Relaxed point defects in Ca3N2 (R-3c)

Each is one defect in a periodic cell, named by the atoms that it adds and removes. Nearby atoms may have rearranged, and its site needn't be the most stable one. Unless it was free, the lattice is the bulk crystal's, which may come from another functional.

One N vacancy (Ca36N23, net moment 1 μB), relaxed in r2SCAN:
59
Lattice="3.081 8.8939 -5.5016 9.2429 1.7788 5.5016 18.4857 0 0" pbc="T T T"
Ca 7.112 9.092 -4.159
Ca 19.41 9.075 -4.172
Ca 4.025 6.911 -4.123
Ca 10.076 6.932 -4.063
Ca 16.318 6.941 -4.114
Ca 13.289 9.15 -4.066
N 9.23 8.895 -3.08
N 15.419 8.906 -3.083
N 21.565 8.898 -3.056
N 3.068 5.334 -2.372
N 15.4 5.305 -2.4
N 9.225 5.361 -2.4
Ca 20.571 7.25 -1.485
Ca 23.493 8.875 -1.499
Ca 14.162 3.528 -1.36
Ca 8.004 3.569 -1.377
Ca 20.325 3.561 -1.366
Ca 17.561 5.15 -1.37
Ca 5.223 5.161 -1.355
Ca 11.432 5.215 -1.406
Ca 8.299 7.309 -1.351
Ca 14.417 7.281 -1.402
Ca 11.138 8.834 -1.404
Ca 17.256 8.896 -1.381
N 15.412 1.766 -0.356
N 3.089 1.795 -0.346
N 9.236 1.757 -0.336
N 18.504 7.118 -0.323
N 24.611 7.141 -0.316
N 12.33 7.11 -0.202
N 12.325 3.543 0.332
N 6.178 3.562 0.342
N 18.474 3.557 0.347
N 15.418 8.912 0.335
N 27.716 8.885 0.34
Ca 16.293 3.406 1.331
Ca 7.402 1.766 1.373
Ca 13.562 1.77 1.367
Ca 19.73 1.784 1.35
Ca 10.169 3.403 1.363
Ca 22.501 3.369 1.374
Ca 13.219 5.504 1.403
Ca 19.413 5.514 1.385
Ca 25.592 5.507 1.388
Ca 22.845 7.032 1.444
Ca 10.477 7.112 1.373
Ca 16.612 7.11 1.37
N 21.572 5.306 2.416
N 27.731 5.334 2.427
N 15.398 5.351 2.425
N 15.391 1.802 3.046
N 9.273 1.777 3.083
N 21.582 1.77 3.061
Ca 17.539 1.712 3.972
Ca 11.427 1.612 4.137
Ca 23.741 1.588 4.115
Ca 20.647 3.733 4.123
Ca 26.811 3.729 4.119
Ca 14.483 3.754 4.11
